Relaxed structures from a DFT study of C on O's site in ZnO (P63mc)

They can include metastable forms, forms that only their symmetry keeps from distorting, and reference structures, such as a clean host or a free molecule. Many lattices were held, and may come from another functional. Learned potentials proposed many of the starting structures, and made any amorphous part.

A supercell with the defect (1 C, 35 O and 36 Zn atoms, charge -1, net moment 1 μB), relaxed in r2SCAN:
72
Lattice="1.6177 -8.4059 -5.2115 -1.6177 8.4059 -5.2115 9.7063 0 -5.2115" pbc="T T T"
O 8.094 -0.926 -13.631
Zn 9.747 -1.817 -13.001
Zn 8.116 0.954 -13.022
O 4.837 0.899 -11.067
O 7.972 0.928 -11.055
O 8.112 -4.659 -11.038
O 6.48 -1.877 -11.035
O 9.732 -1.872 -11.023
O 6.448 3.747 -11.033
O 8.073 6.538 -11.024
Zn 1.628 -0.926 -10.46
Zn 3.22 1.865 -10.497
Zn 6.484 -3.743 -10.411
Zn 9.729 -3.729 -10.402
Zn 4.853 -0.953 -10.403
Zn 8.109 -0.929 -10.429
Zn 6.407 1.88 -10.409
Zn 4.831 4.676 -10.403
Zn 8.072 4.675 -10.397
O 1.623 -0.88 -8.486
O -0.026 1.888 -8.538
O 3.272 1.888 -8.544
O 8.095 -6.532 -8.437
O 3.231 -3.713 -8.447
O 6.48 -3.723 -8.434
O 9.703 -3.746 -8.425
O 4.847 -0.933 -8.426
O 8.083 -0.937 -8.445
O 6.458 1.888 -8.437
O 1.624 4.638 -8.424
O 4.851 4.675 -8.427
O 8.08 4.712 -8.422
Zn 6.481 -7.485 -7.829
Zn 1.612 -4.652 -7.832
Zn 4.847 -4.658 -7.84
Zn 8.084 -4.673 -7.798
Zn 6.465 -1.86 -7.802
Zn 9.683 -1.883 -7.786
Zn 3.198 -1.84 -7.801
Zn 4.831 0.946 -7.818
Zn 8.07 0.935 -7.826
Zn 1.628 1.019 -7.786
Zn -0.003 3.704 -7.793
Zn 3.245 3.698 -7.796
Zn 6.478 3.752 -7.803
Zn 1.642 6.502 -7.784
Zn 4.861 6.542 -7.799
O 3.239 -7.48 -5.921
O 1.623 -4.658 -5.853
O 4.851 -4.656 -5.86
O 8.104 0.916 -5.853
O 3.226 -1.894 -5.82
O 6.472 -1.869 -5.824
C 1.607 0.946 -5.836
O 4.968 0.921 -5.85
O -0.046 3.728 -5.817
O 3.273 3.711 -5.819
O 1.632 6.495 -5.81
Zn 1.64 -6.542 -5.28
Zn -0.041 1.779 -5.251
Zn 3.277 1.764 -5.256
Zn 3.235 -3.749 -5.193
Zn 4.834 -0.936 -5.221
Zn 8.083 -0.929 -5.184
Zn 6.528 1.883 -5.197
Zn 1.615 4.602 -5.216
Zn 1.636 -0.875 -5.113
O 4.856 -0.951 -3.235
O -0.045 1.896 -3.224
O 3.273 1.887 -3.234
O 1.624 -0.995 -3.132
Zn 1.612 0.943 -2.714

A supercell with the defect (1 C, 35 O and 36 Zn atoms, charge -1, net moment 1 μB), relaxed in HSE06:
72
Lattice="1.6177 -8.4059 -5.2115 -1.6177 8.4059 -5.2115 9.7063 0 -5.2115" pbc="T T T"
O 8.094 -0.927 -13.633
Zn 9.747 -1.817 -13
Zn 8.114 0.952 -13.026
O 4.838 0.901 -11.066
O 7.972 0.925 -11.058
O 8.109 -4.661 -11.038
O 6.479 -1.874 -11.034
O 9.727 -1.876 -11.022
O 6.449 3.746 -11.034
O 8.071 6.538 -11.023
Zn 1.627 -0.926 -10.457
Zn 3.222 1.864 -10.496
Zn 6.484 -3.74 -10.411
Zn 9.728 -3.732 -10.406
Zn 4.853 -0.953 -10.405
Zn 8.11 -0.929 -10.428
Zn 6.41 1.879 -10.411
Zn 4.832 4.675 -10.406
Zn 8.073 4.676 -10.397
O 1.622 -0.882 -8.482
O -0.031 1.892 -8.536
O 3.278 1.893 -8.542
O 8.095 -6.532 -8.438
O 3.23 -3.715 -8.443
O 6.479 -3.723 -8.433
O 9.701 -3.746 -8.427
O 4.847 -0.934 -8.427
O 8.083 -0.938 -8.442
O 6.46 1.887 -8.438
O 1.625 4.64 -8.425
O 4.852 4.677 -8.428
O 8.08 4.71 -8.421
Zn 6.481 -7.483 -7.829
Zn 1.612 -4.655 -7.832
Zn 4.847 -4.66 -7.84
Zn 8.084 -4.673 -7.801
Zn 6.464 -1.86 -7.802
Zn 9.684 -1.885 -7.786
Zn 3.199 -1.839 -7.799
Zn 4.834 0.944 -7.821
Zn 8.072 0.934 -7.826
Zn 1.629 1.028 -7.795
Zn -0.003 3.708 -7.795
Zn 3.245 3.703 -7.796
Zn 6.477 3.751 -7.805
Zn 1.643 6.502 -7.783
Zn 4.863 6.543 -7.8
O 3.24 -7.479 -5.916
O 1.623 -4.66 -5.852
O 4.852 -4.658 -5.86
O 4.968 0.917 -5.851
O 8.103 0.917 -5.852
O 3.229 -1.896 -5.818
O 6.471 -1.87 -5.824
C 1.605 0.943 -5.835
O -0.045 3.735 -5.819
O 3.272 3.719 -5.819
O 1.631 6.498 -5.809
Zn 1.639 -6.544 -5.279
Zn -0.05 1.784 -5.254
Zn 3.284 1.769 -5.261
Zn 3.236 -3.75 -5.197
Zn 4.834 -0.937 -5.219
Zn 8.082 -0.93 -5.187
Zn 6.525 1.882 -5.199
Zn 1.615 4.605 -5.213
Zn 1.635 -0.882 -5.105
O 4.857 -0.95 -3.232
O -0.043 1.893 -3.222
O 3.272 1.885 -3.233
O 1.624 -0.997 -3.123
Zn 1.614 0.94 -2.716

A supercell with the defect (1 C, 35 O and 36 Zn atoms, charge -1, net moment 1 μB), relaxed in PBEsol:
72
Lattice="1.6177 -8.4059 -5.2115 -1.6177 8.4059 -5.2115 9.7063 0 -5.2115" pbc="T T T"
O 8.094 -0.926 -13.632
Zn 9.744 -1.822 -13.003
Zn 8.118 0.954 -13.02
O 4.837 0.901 -11.067
O 7.978 0.932 -11.053
O 8.11 -4.656 -11.038
O 6.481 -1.875 -11.035
O 9.733 -1.869 -11.026
O 6.448 3.748 -11.034
O 8.073 6.539 -11.026
Zn 1.628 -0.926 -10.46
Zn 3.22 1.863 -10.492
Zn 6.481 -3.741 -10.41
Zn 9.729 -3.728 -10.403
Zn 4.854 -0.951 -10.404
Zn 8.11 -0.925 -10.429
Zn 6.408 1.881 -10.408
Zn 4.831 4.677 -10.403
Zn 8.072 4.676 -10.398
O 1.623 -0.888 -8.487
O -0.018 1.882 -8.531
O 3.264 1.883 -8.538
O 8.097 -6.531 -8.437
O 3.229 -3.716 -8.447
O 6.477 -3.724 -8.435
O 9.703 -3.746 -8.428
O 4.847 -0.933 -8.427
O 8.083 -0.939 -8.445
O 6.456 1.886 -8.437
O 1.623 4.641 -8.425
O 4.848 4.674 -8.427
O 8.078 4.708 -8.423
Zn 6.483 -7.482 -7.828
Zn 1.611 -4.655 -7.829
Zn 4.845 -4.66 -7.837
Zn 8.083 -4.671 -7.799
Zn 6.466 -1.859 -7.801
Zn 9.686 -1.883 -7.789
Zn 3.202 -1.844 -7.802
Zn 4.829 0.945 -7.816
Zn 8.07 0.933 -7.826
Zn 1.629 1.001 -7.774
Zn -0.002 3.702 -7.795
Zn 3.241 3.697 -7.797
Zn 6.475 3.75 -7.803
Zn 1.642 6.505 -7.786
Zn 4.861 6.542 -7.8
O 3.239 -7.48 -5.919
O 1.623 -4.657 -5.851
O 4.851 -4.658 -5.859
O 8.104 0.918 -5.853
O 3.231 -1.894 -5.823
O 6.471 -1.867 -5.824
C 1.607 0.946 -5.831
O 4.964 0.927 -5.847
O -0.045 3.731 -5.82
O 3.269 3.711 -5.82
O 1.632 6.498 -5.812
Zn 1.64 -6.542 -5.274
Zn -0.03 1.782 -5.253
Zn 3.269 1.764 -5.255
Zn 3.237 -3.749 -5.192
Zn 4.835 -0.931 -5.22
Zn 8.083 -0.929 -5.185
Zn 6.529 1.886 -5.196
Zn 1.613 4.607 -5.216
Zn 1.642 -0.874 -5.124
O 4.857 -0.949 -3.235
O -0.045 1.894 -3.225
O 3.271 1.886 -3.235
O 1.624 -0.992 -3.143
Zn 1.611 0.943 -2.713

A supercell with the defect (1 C, 35 O and 36 Zn atoms, charge -1, net moment 1 μB), relaxed in RPBE:
72
Lattice="1.6177 -8.4059 -5.2115 -1.6177 8.4059 -5.2115 9.7063 0 -5.2115" pbc="T T T"
O 8.095 -0.925 -13.624
Zn 9.755 -1.809 -13
Zn 8.125 0.958 -13.019
O 4.833 0.894 -11.069
O 7.966 0.932 -11.052
O 8.115 -4.652 -11.035
O 6.482 -1.875 -11.03
O 9.742 -1.867 -11.022
O 6.445 3.751 -11.029
O 8.072 6.537 -11.02
Zn 1.632 -0.926 -10.471
Zn 3.214 1.862 -10.51
Zn 6.483 -3.742 -10.407
Zn 9.736 -3.726 -10.399
Zn 4.853 -0.957 -10.397
Zn 8.116 -0.927 -10.432
Zn 6.395 1.884 -10.405
Zn 4.826 4.678 -10.397
Zn 8.071 4.674 -10.392
O 3.264 1.884 -8.553
O 1.624 -0.87 -8.495
O -0.016 1.882 -8.544
O 8.1 -6.532 -8.433
O 3.227 -3.709 -8.448
O 6.479 -3.72 -8.431
O 9.705 -3.749 -8.423
O 4.845 -0.932 -8.42
O 8.084 -0.939 -8.447
O 6.452 1.891 -8.433
O 1.623 4.636 -8.421
O 4.845 4.676 -8.421
O 8.078 4.719 -8.417
Zn 6.484 -7.485 -7.832
Zn 1.61 -4.651 -7.834
Zn 4.843 -4.655 -7.843
Zn 8.082 -4.672 -7.795
Zn 6.466 -1.856 -7.796
Zn 9.681 -1.885 -7.784
Zn 3.193 -1.837 -7.801
Zn 4.823 0.948 -7.816
Zn 8.065 0.932 -7.829
Zn 1.63 1.016 -7.77
Zn -0.002 3.698 -7.792
Zn 3.242 3.692 -7.792
Zn 6.476 3.756 -7.801
Zn 1.649 6.5 -7.781
Zn 4.861 6.545 -7.796
O 3.24 -7.486 -5.943
O 1.625 -4.659 -5.855
O 4.85 -4.655 -5.863
O 8.106 0.914 -5.855
O 3.222 -1.894 -5.821
O 6.47 -1.866 -5.819
C 1.606 0.946 -5.831
O 4.975 0.928 -5.847
O -0.051 3.72 -5.815
O 3.274 3.702 -5.814
O 1.635 6.486 -5.805
Zn 1.648 -6.547 -5.29
Zn -0.037 1.77 -5.259
Zn 3.272 1.753 -5.263
Zn 3.236 -3.75 -5.188
Zn 4.829 -0.931 -5.224
Zn 8.082 -0.929 -5.177
Zn 6.539 1.891 -5.193
Zn 1.613 4.591 -5.218
Zn 1.642 -0.865 -5.114
O 4.856 -0.951 -3.238
O -0.051 1.898 -3.232
O 3.276 1.891 -3.241
O 1.626 -1.002 -3.131
Zn 1.611 0.944 -2.741

A supercell with the defect (1 C, 69 O and 70 Zn atoms, charge -1, net moment 1 μB), relaxed in r2SCAN:
140
Lattice="0 11.2078 -5.2115 8.0885 -8.4059 -5.2115 -8.0885 -8.4059 -5.2115" pbc="T T T"
O -0.037 -3.711 -13.74
O 0.013 -9.303 -13.641
Zn 0.04 -7.425 -12.985
Zn -1.606 -4.656 -13.033
Zn 1.618 -4.554 -12.984
Zn -3.245 -1.868 -13.031
Zn -0.008 -1.891 -13.006
Zn 3.247 -1.89 -13.006
O 0.003 -13.063 -11.071
O -1.733 -4.683 -11.065
O -4.861 0.953 -11.061
O -1.617 -10.287 -11.04
O 1.617 -10.293 -11.03
O -3.232 -7.479 -11.043
O 0.006 -7.512 -11.014
O 3.219 -7.502 -11.013
C 1.623 -4.683 -11.031
O -0.042 -1.884 -11.032
O 3.287 -1.873 -11.033
O -3.265 -1.847 -11.05
O -1.631 0.933 -11.036
O 1.619 0.892 -11.024
O 4.872 0.938 -11.038
Zn -0.004 -14.94 -10.476
Zn -0.041 -3.836 -10.476
Zn 3.274 -3.824 -10.478
Zn -1.616 -12.154 -10.414
Zn 1.617 -12.159 -10.4
Zn 0.001 -9.361 -10.395
Zn -1.597 -6.538 -10.431
Zn -3.286 -3.713 -10.421
Zn 1.62 -1.014 -10.435
Zn -4.866 -0.902 -10.405
Zn -1.633 -0.939 -10.41
Zn 4.878 -0.933 -10.41
Zn 0.004 1.838 -10.408
Zn 3.235 1.838 -10.41
Zn -6.466 1.904 -10.419
Zn -3.244 1.874 -10.411
Zn 6.487 1.877 -10.413
Zn 1.606 -6.489 -10.31
O -3.238 -9.348 -8.451
O -4.851 -6.526 -8.464
O -6.469 -3.709 -8.454
O -6.47 1.937 -8.457
O -4.814 4.697 -8.529
O 1.618 4.677 -8.466
O 1.619 -12.163 -8.424
O -1.623 -12.147 -8.438
O -0.004 -9.369 -8.416
O 3.241 -9.368 -8.418
O -1.618 -6.542 -8.444
O 4.852 -6.541 -8.445
O -3.25 -3.715 -8.443
O -0.034 -3.731 -8.448
O 3.271 -3.73 -8.445
O 6.488 -3.716 -8.442
O -4.866 -0.897 -8.429
O -1.632 -0.924 -8.432
O 1.619 -0.946 -8.448
O 4.871 -0.924 -8.432
O -3.251 1.874 -8.436
O -0.003 1.859 -8.429
O 3.24 1.859 -8.431
O 6.489 1.873 -8.437
O -1.61 4.674 -8.448
O 4.847 4.673 -8.447
O 1.616 -6.605 -8.321
Zn 1.619 -4.671 -7.898
Zn -4.858 -10.277 -7.826
Zn -1.631 -10.288 -7.802
Zn 1.619 -10.296 -7.792
Zn 4.868 -10.285 -7.804
Zn -3.238 -7.476 -7.842
Zn -0.028 -7.501 -7.784
Zn 3.261 -7.499 -7.786
Zn -4.861 -4.66 -7.831
Zn -1.634 -4.669 -7.824
Zn 4.869 -4.669 -7.824
Zn -0.008 -1.877 -7.838
Zn 3.247 -1.875 -7.838
Zn -6.47 -1.849 -7.794
Zn -3.254 -1.849 -7.807
Zn 6.491 -1.85 -7.805
Zn -1.636 0.943 -7.807
Zn 1.619 0.916 -7.823
Zn 4.873 0.943 -7.808
Zn -4.893 0.982 -7.773
Zn 0.005 3.737 -7.832
Zn 3.23 3.737 -7.833
Zn -3.247 3.752 -7.819
Zn -1.606 6.539 -7.82
Zn 1.619 6.539 -7.829
O -6.47 -7.457 -5.888
O -3.23 -7.481 -5.867
O 6.465 -7.478 -5.868
O -4.856 -4.656 -5.861
O 1.616 -4.671 -5.88
O -0.004 -1.87 -5.85
O -3.12 3.729 -5.852
O 0.029 3.739 -5.853
O 3.207 3.738 -5.854
O -0.013 -7.497 -5.805
O 3.245 -7.497 -5.806
O -1.627 -4.678 -5.842
O 4.859 -4.679 -5.841
O -3.24 -1.876 -5.83
O 3.237 -1.871 -5.85
O -1.627 0.93 -5.83
O 1.616 0.93 -5.842
O -1.583 6.561 -5.84
O 1.619 6.561 -5.848
O 0.014 9.36 -5.85
Zn -4.848 -6.533 -5.264
Zn -1.628 -6.544 -5.21
Zn 1.616 -6.536 -5.247
Zn 4.86 -6.545 -5.21
Zn -3.24 -3.743 -5.205
Zn 0.004 -3.745 -5.239
Zn 3.228 -3.746 -5.24
Zn -4.858 -0.948 -5.186
Zn -1.62 -0.94 -5.219
Zn 1.617 -0.944 -5.232
Zn 4.852 -0.943 -5.219
Zn -3.263 1.874 -5.22
Zn -0.007 1.873 -5.235
Zn 3.239 1.872 -5.235
Zn -1.565 4.695 -5.208
Zn 1.618 4.696 -5.219
Zn 0.016 7.505 -5.194
O 0.006 -3.733 -3.254
O 3.233 -3.734 -3.254
O 1.619 -0.935 -3.253
O -0.001 1.88 -3.253
O -3.227 -3.739 -3.229
O -1.613 -0.939 -3.24
Zn 0.006 -1.87 -2.615
Zn -1.615 0.933 -2.631
Zn 1.618 0.936 -2.647
Zn 0.011 3.747 -2.618
